Relaxed crystal structures

Tl3PrS3 (P21/m), relaxed in HSE06:
{"group": "P2_1/m", "cell": {"a": 8.924, "b": 4.194, "c": 12.234, "beta": 96.31}, "sites": [["Tl", "2e", 0.1112, 0.25, 0.3676], ["Tl", "2e", 0.1824, 0.25, 0.8473], ["Tl", "2e", 0.6432, 0.25, 0.8787], ["Pr", "2e", 0.6102, 0.25, 0.383], ["S", "2e", 0.1704, 0.25, 0.6065], ["S", "2e", 0.5872, 0.25, 0.1498], ["S", "2e", 0.6113, 0.25, 0.6186]]}

Tl3PrS3 (R-3), relaxed in HSE06:
{"group": "R-3", "cell": {"a": 7.306, "c": 29.685}, "sites": [["Pr", "6c", 0, 0, 0.3335], ["Tl", "18f", 0.3079, 0.3079, 0.1119], ["S", "18f", 0.3731, 0.0011, 0.0574]]}

Rb3SiS3 (C2/m), relaxed in HSE06:
{"group": "C2/m", "cell": {"a": 8.969, "b": 12.875, "c": 8.385, "beta": 116.3}, "sites": [["Rb", "4e", 0.25, 0.25, 0], ["Rb", "4h", 0, 0.1718, 0.5], ["Rb", "4i", 0.2768, 0, 0.3128], ["Si", "4i", 0.3884, 0, 0.8513], ["S", "4i", 0.1526, 0, 0.8602], ["S", "8j", 0.0929, 0.364, 0.2867]]}

Ag3AsS3 (C2/c), relaxed in HSE06:
{"group": "C2/c", "cell": {"a": 12.114, "b": 6.395, "c": 17.385, "beta": 110.39}, "sites": [["Ag", "8f", 0.072, 0.0944, 0.4358], ["Ag", "8f", 0.1466, 0.4831, 0.3663], ["Ag", "8f", 0.1376, 0.0102, 0.7128], ["As", "8f", 0.1436, 0.4621, 0.0749], ["S", "8f", 0.0662, 0.3709, 0.1702], ["S", "8f", 0.151, 0.1815, 0.5853], ["S", "8f", 0.1676, 0.1225, 0.8551]]}

Ag3AsS3 (R3c), relaxed in HSE06:
{"group": "R3c", "cell": {"a": 10.737, "c": 9.542}, "sites": [["Ag", "18b", 0.2612, 0.3013, 0.225], ["As", "6a", 0, 0, -0.0015], ["S", "18b", 0.2159, 0.1061, 0.388]]}

K3AsS3 (P213), relaxed in HSE06:
{"group": "P2_13", "cell": {"a": 9.463}, "sites": [["K", "4a", 0.0604, 0.0604, 0.0604], ["K", "4a", 0.5631, 0.5631, 0.5631], ["K", "4a", 0.8285, 0.8285, 0.8285], ["As", "4a", 0.2728, 0.2728, 0.2728], ["S", "12b", 0.0458, 0.2563, 0.3433]]}
